Relaxed structures from a DFT study of Si on Al's site next to interstitial N in AlN (P63mc)

They can include metastable forms and reference structures, such as a clean host or a free molecule. Learned potentials proposed many of the starting structures, and made any amorphous part.

A periodic cell (Al149N151Si, charge +2, net moment 2 μB), relaxed in DD-r2SCAN (23.6% exact exchange):
301
Lattice="15.468 0 0 -7.734 13.3956 0 0 0 14.8518" pbc="T T T"
N 7.733 5.012 1.571
N 6.151 1.692 1.89
N 9.314 1.692 1.89
N -0.001 1.79 1.889
N 3.095 1.783 1.894
N 12.37 1.783 1.894
N 4.655 4.449 1.902
N 10.81 4.449 1.902
N -1.547 4.469 1.885
N 1.544 4.469 1.885
N -3.123 7.134 1.89
N -0.001 7.139 1.888
N 3.12 7.134 1.89
N 6.253 7.189 1.905
N 9.213 7.189 1.905
N -4.638 9.822 1.882
N -1.55 9.806 1.887
N 1.547 9.806 1.887
N 4.635 9.822 1.882
N 7.733 9.849 1.885
N -6.185 12.508 1.887
N -3.103 12.466 1.883
N -0.001 12.473 1.891
N 3.1 12.466 1.883
N 6.182 12.508 1.887
N 7.733 3.927 2.21
Al 4.601 0.825 2.479
Al 7.733 0.844 2.485
Al 10.864 0.825 2.479
Al 1.54 0.896 2.475
Al 13.925 0.896 2.475
Al -0.001 3.574 2.473
Al 3.059 3.567 2.476
Al 12.406 3.567 2.476
Al 4.642 6.237 2.486
Al 10.823 6.237 2.486
Al -1.55 6.252 2.472
Al 1.547 6.252 2.472
Si 7.733 6.539 2.49
Al -3.094 8.926 2.474
Al -0.001 8.922 2.474
Al 3.092 8.926 2.474
Al 6.178 9.013 2.484
Al 9.287 9.013 2.484
Al -4.647 11.606 2.474
Al -1.55 11.587 2.474
Al 1.548 11.587 2.474
Al 4.644 11.606 2.474
Al 7.733 11.639 2.473
Al 5.963 3.36 2.6
Al 9.502 3.36 2.6
N 7.733 6.253 4.207
N 1.545 0.894 4.364
N 4.634 0.879 4.37
N 7.733 0.885 4.376
N 10.832 0.879 4.37
N 13.921 0.894 4.364
N 6.151 3.539 4.425
N 9.314 3.539 4.425
N -0.001 3.572 4.362
N 3.091 3.571 4.365
N 12.374 3.571 4.365
N -1.552 6.249 4.361
N 1.549 6.249 4.361
N 4.65 6.244 4.363
N 10.815 6.244 4.363
N -3.1 8.925 4.362
N -0.001 8.925 4.364
N 3.098 8.925 4.362
N 6.191 8.932 4.361
N 9.274 8.932 4.361
N -4.647 11.604 4.363
N -1.551 11.601 4.365
N 1.549 11.601 4.365
N 4.644 11.604 4.363
N 7.733 11.613 4.362
Al 7.733 4.423 4.932
Al -0.001 7.141 4.95
Al 6.179 1.737 5
Al 9.286 1.737 5
Al -0.001 1.787 4.953
Al 3.087 1.78 4.958
Al 12.378 1.78 4.958
Al -1.542 4.464 4.954
Al 1.539 4.464 4.955
Al 4.611 4.465 4.99
Al 10.854 4.465 4.99
Al -3.088 7.145 4.951
Al 3.086 7.145 4.951
Al 6.16 7.161 4.953
Al 9.305 7.161 4.953
Al -4.635 9.827 4.957
Al -1.547 9.816 4.952
Al 1.544 9.816 4.952
Al 4.632 9.827 4.957
Al 7.733 9.84 4.959
Al -6.189 12.506 4.953
Al -3.098 12.487 4.959
Al -0.001 12.482 4.956
Al 3.095 12.487 4.959
Al 6.186 12.506 4.953
N -0.001 1.787 6.841
N 3.094 1.786 6.844
N 12.372 1.786 6.844
N -1.549 4.464 6.842
N 1.546 4.464 6.842
N 7.733 4.477 6.812
N -3.099 7.142 6.837
N -0.001 7.14 6.839
N 3.096 7.142 6.837
N 6.2 7.136 6.824
N 9.266 7.136 6.824
N -4.643 9.819 6.84
N -1.549 9.818 6.84
N 1.546 9.818 6.84
N 4.641 9.819 6.84
N 7.733 9.826 6.838
N -6.188 12.503 6.841
N -3.096 12.498 6.845
N -0.001 12.495 6.844
N 3.093 12.498 6.845
N 6.185 12.503 6.841
N 6.187 1.776 6.87
N 9.278 1.776 6.87
N 4.635 4.466 6.861
N 10.83 4.466 6.861
Al 1.543 0.893 7.429
Al 4.631 0.884 7.44
Al 7.733 0.875 7.449
Al 10.835 0.884 7.44
Al 13.922 0.893 7.429
Al -0.001 3.572 7.43
Al 3.084 3.568 7.438
Al 6.185 3.57 7.432
Al 9.28 3.57 7.432
Al 12.382 3.568 7.438
Al -1.547 6.25 7.428
Al 1.545 6.25 7.428
Al 7.733 6.247 7.445
Al 4.635 6.253 7.43
Al 10.83 6.253 7.43
Al -3.093 8.929 7.428
Al -0.001 8.926 7.426
Al 3.091 8.929 7.428
Al 6.188 8.936 7.422
Al 9.277 8.936 7.422
Al -4.644 11.609 7.429
Al -1.549 11.602 7.43
Al 1.546 11.602 7.43
Al 4.641 11.609 7.429
Al 7.733 11.616 7.428
N 1.545 0.896 9.317
N 4.636 0.892 9.325
N 7.733 0.887 9.33
N 10.83 0.892 9.325
N 13.92 0.896 9.317
N -0.001 3.574 9.319
N 3.091 3.572 9.323
N 6.192 3.576 9.327
N 9.273 3.576 9.327
N 12.374 3.572 9.323
N -1.549 6.251 9.318
N 1.547 6.251 9.318
N 4.638 6.255 9.313
N 7.733 6.251 9.333
N 10.827 6.255 9.313
N -3.096 8.929 9.316
N -0.001 8.928 9.316
N 3.093 8.929 9.316
N 6.186 8.935 9.306
N 9.279 8.935 9.306
N -4.643 11.611 9.316
N -1.548 11.607 9.319
N 1.546 11.607 9.319
N 4.64 11.611 9.316
N 7.733 11.613 9.315
Al -0.001 1.788 9.902
Al 3.089 1.786 9.906
Al 6.184 1.778 9.899
Al 9.281 1.778 9.899
Al 12.376 1.786 9.906
Al -1.546 4.467 9.905
Al 1.543 4.467 9.905
Al 4.633 4.469 9.896
Al 7.733 4.463 9.918
Al 10.832 4.469 9.896
Al -3.091 7.147 9.903
Al -0.001 7.144 9.901
Al 3.088 7.147 9.903
Al 6.173 7.157 9.889
Al 9.292 7.157 9.889
Al -4.638 9.828 9.897
Al -1.547 9.821 9.901
Al 1.544 9.821 9.901
Al 4.636 9.828 9.897
Al 7.733 9.831 9.894
Al -6.188 12.506 9.9
Al -3.095 12.499 9.903
Al -0.001 12.494 9.907
Al 3.092 12.499 9.903
Al 6.185 12.506 9.9
N -0.001 1.789 11.793
N 3.093 1.79 11.796
N 6.185 1.781 11.791
N 9.28 1.781 11.791
N 12.372 1.79 11.796
N -1.548 4.468 11.797
N 1.545 4.468 11.797
N 4.634 4.472 11.791
N 7.733 4.475 11.838
N 10.831 4.472 11.791
N -3.095 7.145 11.796
N -0.001 7.144 11.793
N 3.092 7.145 11.796
N 6.167 7.167 11.772
N 9.299 7.167 11.772
N -4.637 9.831 11.788
N -1.547 9.822 11.791
N 1.545 9.822 11.791
N 4.635 9.831 11.788
N 7.733 9.832 11.787
N -6.187 12.508 11.79
N -3.093 12.502 11.792
N -0.001 12.5 11.797
N 3.09 12.502 11.792
N 6.185 12.508 11.79
Al 6.158 3.556 12.348
Al 9.307 3.556 12.348
Al 7.733 6.313 12.288
Al 1.544 0.897 12.374
Al 4.634 0.888 12.372
Al 7.733 0.886 12.374
Al 10.831 0.888 12.372
Al 13.921 0.897 12.374
Al -0.001 3.573 12.375
Al 3.087 3.574 12.376
Al 12.379 3.574 12.376
Al -1.546 6.253 12.376
Al 1.543 6.253 12.376
Al 4.635 6.257 12.37
Al 10.83 6.257 12.37
Al -3.093 8.934 12.371
Al -0.001 8.93 12.373
Al 3.09 8.934 12.371
Al 6.18 8.953 12.362
Al 9.285 8.953 12.362
Al -4.641 11.616 12.37
Al -1.548 11.606 12.375
Al 1.545 11.606 12.375
Al 4.639 11.616 12.37
Al 7.733 11.622 12.368
N 7.733 6.344 14.161
N 1.546 0.901 14.267
N 4.638 0.893 14.264
N 7.733 0.89 14.272
N 10.827 0.893 14.264
N 13.919 0.901 14.267
N -0.001 3.576 14.267
N 3.1 3.577 14.273
N 6.188 3.571 14.259
N 9.278 3.571 14.259
N 12.365 3.577 14.273
N -1.553 6.254 14.27
N 1.551 6.254 14.27
N 4.657 6.255 14.282
N 10.808 6.255 14.282
N -3.098 8.929 14.266
N -0.001 8.927 14.265
N 3.095 8.929 14.266
N 6.184 8.955 14.262
N 9.281 8.955 14.262
N -4.643 11.616 14.261
N -1.549 11.605 14.266
N 1.546 11.605 14.266
N 4.641 11.616 14.261
N 7.733 11.625 14.261
Al 7.733 4.54 14.499
Al -0.001 1.79 14.848
Al 3.093 1.785 14.847
Al 6.185 1.769 14.845
Al 9.281 1.769 14.845
Al 12.373 1.785 14.847
Al -1.547 4.468 14.845
Al 1.544 4.468 14.845
Al 4.643 4.463 14.848
Al 10.822 4.463 14.848
Al -3.095 7.148 14.846
Al -0.001 7.145 14.847
Al 3.093 7.148 14.846
Al 6.19 7.181 14.792
Al 9.275 7.181 14.792
Al -4.632 9.838 14.839
Al -1.546 9.819 14.847
Al 1.544 9.819 14.847
Al 4.63 9.838 14.839
Al 7.733 9.852 14.837
Al -6.186 12.512 14.844
Al -3.094 12.497 14.842
Al -0.001 12.49 14.849
Al 3.091 12.497 14.842
Al 6.184 12.512 14.844

A periodic cell (Al149N151Si, charge +1, net moment 1 μB), relaxed in DD-r2SCAN (23.6% exact exchange):
301
Lattice="15.468 0 0 -7.734 13.3956 0 0 0 14.8518" pbc="T T T"
Al 3.176 1.819 0.026
Al 6.189 1.789 0.002
Al 9.226 1.784 0.001
Al 12.202 1.789 0.021
Al -1.551 4.438 0.022
Al 1.616 4.521 0.026
Al 4.669 4.482 0.007
Al 7.74 4.471 -0.001
Al -0.004 7.141 0.005
Al 3.097 7.146 0.002
Al 6.195 7.147 -0.001
Al -1.556 9.819 0
Al 4.61 9.778 0.001
Al 6.104 12.353 0.021
Al -6.213 12.513 0.022
Al -3.099 12.502 0.005
N 14.304 1.115 0.164
Si 0.3 1.96 0.177
N 3.149 1.801 1.904
N 6.2 1.791 1.891
N 9.27 1.785 1.89
N 12.325 1.793 1.887
N 0.209 1.907 1.924
N -1.527 4.451 1.901
N 1.588 4.506 1.904
N 4.66 4.477 1.896
N 7.743 4.47 1.888
N 10.835 4.467 1.883
N -3.089 7.141 1.887
N 0.003 7.142 1.894
N 9.287 7.148 1.887
N 3.104 7.153 1.891
N 6.196 7.15 1.888
N -4.641 9.829 1.887
N -1.551 9.822 1.891
N 1.541 9.818 1.888
N 4.634 9.815 1.89
N 7.739 9.83 1.883
N -6.19 12.528 1.901
N -3.095 12.507 1.894
N -0.008 12.501 1.888
N 3.083 12.497 1.883
N 6.168 12.457 1.887
Al 13.962 0.917 2.284
Al 1.646 0.895 2.542
Al 4.676 0.892 2.494
Al 7.734 0.889 2.481
Al 10.806 0.881 2.488
Al 3.124 3.59 2.498
Al 6.202 3.577 2.481
Al 9.285 3.573 2.473
Al 12.372 3.572 2.485
Al 0.051 3.657 2.542
Al -1.546 6.255 2.48
Al 1.563 6.283 2.494
Al 4.652 6.262 2.481
Al 7.741 6.256 2.475
Al 10.829 6.253 2.474
Al -3.096 8.93 2.475
Al -0.005 8.931 2.478
Al 3.09 8.933 2.481
Al 6.189 8.935 2.473
Al 9.282 8.932 2.474
Al -4.637 11.609 2.48
Al -1.549 11.605 2.478
Al 1.536 11.604 2.472
Al 4.619 11.598 2.488
Al 7.733 11.608 2.485
N 13.952 0.911 4.266
N 1.572 0.897 4.4
N 4.65 0.894 4.379
N 7.736 0.892 4.369
N 10.828 0.89 4.369
N 0.016 3.593 4.4
N 3.104 3.578 4.382
N 6.194 3.574 4.37
N 9.286 3.573 4.362
N 12.382 3.577 4.366
N -1.545 6.253 4.367
N 1.552 6.26 4.379
N 4.645 6.257 4.37
N 7.738 6.254 4.364
N 10.83 6.252 4.364
N -3.096 8.93 4.365
N -0.003 8.929 4.368
N 3.093 8.934 4.369
N 6.19 8.935 4.362
N 9.282 8.933 4.364
N -4.639 11.611 4.367
N -1.549 11.608 4.368
N 1.542 11.607 4.361
N 4.638 11.613 4.369
N 7.741 11.614 4.366
Al 0.003 1.788 4.941
Al 9.282 1.788 4.949
Al 12.398 1.778 4.912
Al 10.829 4.466 4.95
Al 4.643 9.824 4.949
Al 7.735 9.825 4.949
Al 3.087 12.499 4.948
Al 6.191 12.528 4.912
Al 3.115 1.796 4.979
Al 6.196 1.789 4.96
Al -1.547 4.473 4.964
Al 1.566 4.479 4.979
Al 4.653 4.473 4.961
Al 7.741 4.469 4.951
Al -3.094 7.145 4.953
Al 0 7.147 4.959
Al 6.193 7.149 4.951
Al 9.284 7.146 4.95
Al 3.101 7.151 4.96
Al -4.64 9.823 4.953
Al -1.549 9.822 4.953
Al 1.544 9.823 4.952
Al -6.181 12.499 4.964
Al -3.091 12.502 4.959
Al -0.002 12.501 4.952
N -0.002 1.786 6.839
N 6.187 1.788 6.848
N 9.277 1.788 6.836
N 12.382 1.782 6.82
N -1.545 4.468 6.848
N 4.644 4.468 6.849
N 7.736 4.467 6.841
N 10.828 4.466 6.838
N -3.093 7.144 6.844
N -0.001 7.142 6.849
N 3.095 7.144 6.848
N 6.19 7.145 6.841
N 9.283 7.146 6.841
N -4.641 9.825 6.844
N -1.55 9.822 6.843
N 1.543 9.821 6.841
N 4.64 9.82 6.836
N 7.734 9.824 6.838
N -6.184 12.504 6.848
N -3.096 12.503 6.849
N -0.005 12.501 6.841
N 3.085 12.498 6.832
N 6.187 12.512 6.82
N 3.099 1.791 6.861
N 1.554 4.468 6.861
Al 1.549 0.894 7.425
Al 4.644 0.892 7.436
Al 7.733 0.891 7.423
Al 10.824 0.89 7.4
Al 13.92 0.893 7.419
Al 0.001 3.574 7.425
Al 3.101 3.577 7.441
Al 6.191 3.574 7.429
Al 9.281 3.573 7.421
Al 12.374 3.572 7.41
Al -1.549 6.252 7.433
Al 1.547 6.256 7.436
Al 4.644 6.255 7.429
Al 7.736 6.253 7.425
Al 10.827 6.251 7.425
Al -3.096 8.929 7.429
Al -0.004 8.93 7.428
Al 3.091 8.931 7.423
Al 6.188 8.93 7.421
Al 9.28 8.931 7.425
Al -4.641 11.608 7.433
Al -1.55 11.607 7.428
Al 1.54 11.606 7.422
Al 4.636 11.608 7.4
Al 7.733 11.61 7.41
N 1.544 0.894 9.323
N 4.635 0.892 9.327
N 7.725 0.889 9.312
N 10.81 0.886 9.289
N 13.912 0.888 9.324
N -0.001 3.57 9.323
N 3.094 3.573 9.332
N 6.187 3.573 9.319
N 9.279 3.572 9.312
N 12.372 3.577 9.303
N -1.55 6.245 9.327
N 1.543 6.248 9.327
N 4.641 6.251 9.319
N 7.734 6.252 9.316
N 10.826 6.251 9.317
N -3.099 8.928 9.321
N -0.007 8.926 9.318
N 3.085 8.925 9.312
N 6.186 8.929 9.312
N 9.279 8.93 9.317
N -4.648 11.611 9.327
N -1.555 11.606 9.318
N 1.536 11.604 9.312
N 4.625 11.599 9.289
N 7.737 11.606 9.303
Al -0.001 1.786 9.881
Al 3.093 1.787 9.905
Al 6.185 1.787 9.899
Al 9.269 1.784 9.886
Al 12.34 1.791 9.854
Al -1.55 4.46 9.901
Al 1.547 4.465 9.905
Al 4.644 4.468 9.904
Al 7.734 4.466 9.898
Al 10.823 4.466 9.894
Al -3.097 7.142 9.903
Al -0.005 7.143 9.904
Al 3.093 7.142 9.899
Al 6.188 7.144 9.898
Al 9.279 7.144 9.899
Al -4.644 9.822 9.903
Al -1.552 9.821 9.901
Al 1.54 9.819 9.897
Al 4.632 9.815 9.886
Al 7.732 9.82 9.894
Al -6.194 12.503 9.901
Al -3.098 12.5 9.904
Al -0.008 12.499 9.897
Al 3.083 12.497 9.881
Al 6.175 12.471 9.854
N 12.322 1.79 11.735
N 6.164 12.456 11.735
N -0.022 1.774 11.796
N 3.081 1.787 11.808
N 6.176 1.789 11.789
N 9.258 1.786 11.776
N -1.541 4.444 11.811
N 1.541 4.454 11.808
N 4.642 4.466 11.796
N 7.733 4.467 11.79
N 10.825 4.463 11.789
N -3.093 7.138 11.797
N -0.006 7.136 11.796
N 3.09 7.134 11.789
N 6.188 7.143 11.79
N 9.281 7.145 11.791
N -4.646 9.828 11.797
N -1.555 9.819 11.792
N 1.536 9.814 11.788
N 4.628 9.804 11.776
N 7.73 9.824 11.789
N -6.202 12.519 11.811
N -3.105 12.502 11.796
N -0.014 12.499 11.788
N 3.078 12.494 11.777
Al 13.865 0.861 12.169
Al 1.533 0.908 12.367
Al 4.639 0.891 12.37
Al 7.719 0.889 12.367
Al 10.79 0.883 12.354
Al 0.005 3.554 12.367
Al 3.103 3.578 12.379
Al 6.19 3.573 12.374
Al 9.274 3.568 12.368
Al 12.362 3.558 12.359
Al -1.549 6.242 12.379
Al 10.824 6.249 12.372
Al 1.544 6.252 12.37
Al 4.642 6.254 12.374
Al 7.734 6.252 12.373
Al -3.099 8.928 12.376
Al -0.01 8.925 12.375
Al 3.082 8.92 12.367
Al 6.18 8.928 12.368
Al 9.277 8.93 12.372
Al -4.65 11.613 12.378
Al -1.557 11.604 12.375
Al 1.529 11.6 12.368
Al 4.612 11.582 12.354
Al 7.715 11.607 12.359
N 13.541 0.674 14.008
N 10.73 0.874 14.248
N 4.575 11.535 14.248
N 4.646 0.89 14.263
N 7.705 0.884 14.258
N 1.544 0.984 14.318
N 0.077 3.525 14.318
N 12.381 3.539 14.259
N 3.118 3.587 14.279
N 6.195 3.573 14.267
N 9.28 3.568 14.263
N -1.539 6.215 14.274
N 10.831 6.246 14.263
N 1.546 6.259 14.263
N 4.645 6.258 14.267
N 7.738 6.254 14.264
N -3.102 8.926 14.268
N -0.016 8.918 14.266
N 3.07 8.91 14.258
N 6.183 8.932 14.263
N 9.277 8.936 14.263
N -4.669 11.635 14.274
N -1.566 11.602 14.266
N 1.516 11.592 14.259
N 7.708 11.633 14.259
Al 10.823 4.466 14.846
Al -3.092 7.137 14.85
Al 9.284 7.147 14.849
Al -4.647 9.829 14.85
Al 1.531 9.811 14.848
Al 7.732 9.82 14.846
Al -0.019 12.495 14.848
Al 3.055 12.481 14.841

A periodic cell (Al149N151Si), relaxed in DD-r2SCAN (23.6% exact exchange):
301
Lattice="15.468 0 0 -7.734 13.3956 0 0 0 14.8518" pbc="T T T"
Al 3.163 1.82 0.025
Al 6.189 1.789 0.003
Al 9.239 1.784 0.005
Al 12.298 1.763 0.006
Al -1.543 4.42 0.02
Al 1.61 4.509 0.025
Al 4.669 4.482 0.009
Al 7.743 4.471 0
Al -0.002 7.137 0.005
Al 3.097 7.145 0.003
Al 6.196 7.15 0
Al -1.554 9.82 0.001
Al 4.618 9.789 0.005
Al 6.129 12.448 0.006
Al -6.225 12.529 0.02
Al -3.101 12.505 0.005
N 14.294 1.108 0.238
Si 0.246 1.928 0.185
N 3.155 1.802 1.906
N 6.198 1.792 1.893
N 9.259 1.787 1.896
N 12.3 1.797 1.903
N 0.229 1.919 1.945
N -1.527 4.451 1.902
N 1.591 4.511 1.906
N 4.661 4.477 1.898
N 7.742 4.472 1.891
N 10.833 4.47 1.885
N -3.089 7.142 1.888
N 0.003 7.142 1.896
N 6.196 7.149 1.891
N 9.287 7.148 1.888
N 3.104 7.151 1.893
N -4.641 9.829 1.888
N -1.551 9.821 1.892
N 1.539 9.816 1.89
N 4.63 9.805 1.896
N 7.74 9.826 1.885
N 6.159 12.434 1.903
N -6.19 12.527 1.902
N -3.094 12.507 1.896
N -0.01 12.501 1.89
N 3.077 12.494 1.885
Al 13.964 0.918 2.22
Al 1.645 0.897 2.539
Al 4.675 0.893 2.493
Al 7.732 0.889 2.481
Al 10.804 0.883 2.481
Al 3.122 3.589 2.496
Al 6.202 3.577 2.481
Al 9.286 3.572 2.472
Al 12.369 3.563 2.479
Al 0.052 3.656 2.539
Al -1.547 6.251 2.477
Al 1.564 6.282 2.493
Al 4.651 6.262 2.481
Al 7.741 6.256 2.475
Al 10.829 6.251 2.472
Al -3.097 8.929 2.474
Al -0.006 8.93 2.478
Al 3.089 8.931 2.481
Al 6.189 8.936 2.472
Al 9.281 8.933 2.472
Al -4.641 11.611 2.477
Al -1.55 11.606 2.478
Al 1.537 11.604 2.469
Al 4.619 11.595 2.481
Al 7.723 11.611 2.479
N 13.952 0.911 4.258
N 1.577 0.895 4.401
N 4.651 0.894 4.381
N 7.732 0.89 4.371
N 10.821 0.887 4.369
N 0.016 3.598 4.401
N 3.104 3.579 4.383
N 6.193 3.574 4.372
N 9.284 3.574 4.363
N 12.38 3.581 4.366
N -1.545 6.254 4.367
N 1.552 6.261 4.381
N 4.645 6.257 4.372
N 7.738 6.254 4.366
N 10.83 6.253 4.364
N -3.096 8.93 4.366
N -0.004 8.929 4.369
N 3.09 8.931 4.371
N 6.19 8.933 4.363
N 9.283 8.932 4.364
N -4.637 11.61 4.367
N -1.551 11.607 4.369
N 1.537 11.604 4.361
N 4.631 11.608 4.369
N 7.744 11.611 4.366
Al -0.001 1.786 4.925
Al 9.282 1.787 4.946
Al 12.4 1.774 4.893
Al 10.83 4.465 4.946
Al 9.284 7.147 4.95
Al 4.641 9.825 4.946
Al 7.735 9.826 4.946
Al 3.085 12.498 4.942
Al 6.189 12.531 4.893
Al 3.114 1.795 4.978
Al 6.195 1.789 4.961
Al -1.547 4.472 4.96
Al 1.564 4.479 4.978
Al 4.652 4.473 4.961
Al 7.741 4.469 4.951
Al -3.094 7.145 4.952
Al -0.001 7.147 4.959
Al 6.193 7.149 4.951
Al 3.1 7.151 4.961
Al -4.64 9.824 4.952
Al -1.55 9.822 4.953
Al 1.543 9.823 4.952
Al -6.182 12.499 4.96
Al -3.092 12.502 4.959
Al -0.003 12.5 4.952
N 0 1.786 6.829
N 6.186 1.788 6.85
N 9.274 1.789 6.834
N 12.379 1.782 6.808
N -1.544 4.469 6.845
N 7.735 4.468 6.841
N 10.826 4.467 6.835
N -3.093 7.144 6.844
N -0.001 7.143 6.85
N 3.095 7.143 6.85
N 6.19 7.145 6.841
N 9.283 7.146 6.841
N -4.641 9.825 6.844
N -1.55 9.822 6.845
N 1.542 9.821 6.842
N 4.639 9.817 6.834
N 7.735 9.822 6.836
N -6.183 12.503 6.845
N -3.096 12.503 6.85
N -0.005 12.501 6.842
N 3.083 12.497 6.827
N 6.186 12.509 6.808
N 3.1 1.792 6.861
N 1.554 4.468 6.861
N 4.644 4.468 6.85
Al 1.545 0.895 7.421
Al 4.643 0.892 7.437
Al 7.734 0.891 7.424
Al 10.825 0.89 7.391
Al 13.919 0.892 7.403
Al 0 3.57 7.421
Al 3.1 3.576 7.442
Al 6.191 3.574 7.43
Al 9.281 3.572 7.421
Al 12.374 3.569 7.402
Al -1.549 6.25 7.433
Al 1.547 6.255 7.437
Al 4.644 6.255 7.43
Al 7.736 6.253 7.425
Al 10.828 6.25 7.425
Al -3.096 8.929 7.43
Al -0.003 8.93 7.429
Al 3.092 8.932 7.424
Al 6.187 8.932 7.421
Al 9.28 8.931 7.425
Al -4.642 11.609 7.433
Al -1.549 11.608 7.429
Al 1.542 11.607 7.424
Al 4.636 11.609 7.391
Al 7.731 11.611 7.402
N 1.541 0.895 9.318
N 4.635 0.892 9.328
N 7.725 0.89 9.313
N 10.809 0.885 9.279
N 13.911 0.888 9.302
N -0.001 3.567 9.318
N 3.094 3.573 9.332
N 6.187 3.573 9.32
N 9.279 3.572 9.311
N 12.372 3.579 9.293
N -1.549 6.246 9.326
N 1.543 6.248 9.328
N 4.641 6.252 9.32
N 7.734 6.252 9.317
N 10.826 6.251 9.317
N -3.098 8.928 9.322
N -0.006 8.926 9.32
N 3.086 8.925 9.313
N 6.186 8.93 9.311
N 9.28 8.93 9.317
N -4.647 11.611 9.326
N -1.554 11.607 9.32
N 1.537 11.604 9.314
N 4.623 11.599 9.279
N 7.738 11.605 9.293
Al 12.343 1.789 9.846
Al 6.174 12.475 9.846
Al -0.01 1.781 9.886
Al 3.089 1.786 9.906
Al 6.185 1.787 9.901
Al 9.274 1.782 9.889
Al -1.55 4.456 9.9
Al 1.544 4.462 9.906
Al 4.644 4.468 9.906
Al 7.736 4.466 9.9
Al 10.826 4.463 9.894
Al -3.096 7.141 9.905
Al -0.004 7.142 9.906
Al 3.093 7.143 9.902
Al 6.188 7.146 9.9
Al 9.28 7.145 9.901
Al -4.644 9.824 9.905
Al -1.551 9.821 9.904
Al 1.542 9.82 9.9
Al 4.634 9.821 9.889
Al 7.731 9.824 9.894
Al -6.197 12.505 9.9
Al -3.098 12.501 9.906
Al -0.006 12.5 9.9
Al 3.088 12.5 9.885
N 12.318 1.794 11.71
N 6.166 12.451 11.71
N -0.031 1.768 11.795
N 3.079 1.787 11.806
N 6.177 1.789 11.791
N 9.26 1.786 11.777
N -1.539 4.445 11.807
N 1.54 4.453 11.806
N 4.642 4.467 11.796
N 7.734 4.467 11.791
N 10.827 4.464 11.787
N -3.091 7.138 11.799
N -0.006 7.136 11.798
N 3.09 7.135 11.791
N 6.189 7.144 11.791
N 9.283 7.146 11.792
N -4.645 9.829 11.799
N -1.553 9.82 11.795
N 1.538 9.816 11.79
N 4.629 9.807 11.777
N 7.732 9.824 11.787
N -6.201 12.521 11.807
N -3.104 12.503 11.798
N -0.011 12.499 11.79
N 3.084 12.497 11.78
Al 13.849 0.852 12.215
Al 1.525 0.91 12.377
Al 4.637 0.893 12.373
Al 7.723 0.891 12.373
Al 10.802 0.89 12.373
Al 0.004 3.545 12.377
Al 12.366 3.549 12.361
Al 3.101 3.577 12.382
Al 6.191 3.573 12.377
Al 9.278 3.567 12.371
Al -1.548 6.237 12.382
Al 1.544 6.249 12.373
Al 10.826 6.246 12.375
Al 4.643 6.255 12.377
Al 7.735 6.253 12.375
Al -3.099 8.928 12.378
Al -0.007 8.925 12.378
Al 3.086 8.923 12.373
Al 6.181 8.932 12.371
Al 9.275 8.932 12.375
Al -4.654 11.617 12.382
Al -1.555 11.606 12.378
Al 1.538 11.605 12.373
Al 4.625 11.59 12.373
Al 7.709 11.614 12.361
N 13.476 0.637 13.986
N 4.645 0.893 14.264
N 7.705 0.887 14.262
N 10.731 0.886 14.26
N 1.546 0.993 14.316
N 0.086 3.522 14.316
N 12.385 3.545 14.255
N 3.123 3.59 14.279
N 6.196 3.575 14.269
N 9.279 3.572 14.264
N -1.536 6.212 14.277
N 10.831 6.245 14.265
N 1.548 6.256 14.264
N 4.647 6.258 14.269
N 7.739 6.255 14.266
N -3.102 8.926 14.27
N -0.014 8.919 14.269
N 3.073 8.909 14.262
N 6.186 8.93 14.264
N 9.276 8.937 14.265
N 4.586 11.531 14.26
N -4.669 11.639 14.277
N -1.564 11.604 14.269
N 1.521 11.595 14.262
N 7.716 11.633 14.255
Al 10.833 4.455 14.846
Al -3.09 7.132 14.849
Al 9.285 7.148 14.849
Al -4.649 9.834 14.849
Al 1.536 9.815 14.849
Al 7.727 9.834 14.846
Al -0.013 12.499 14.849
Al 3.074 12.491 14.838
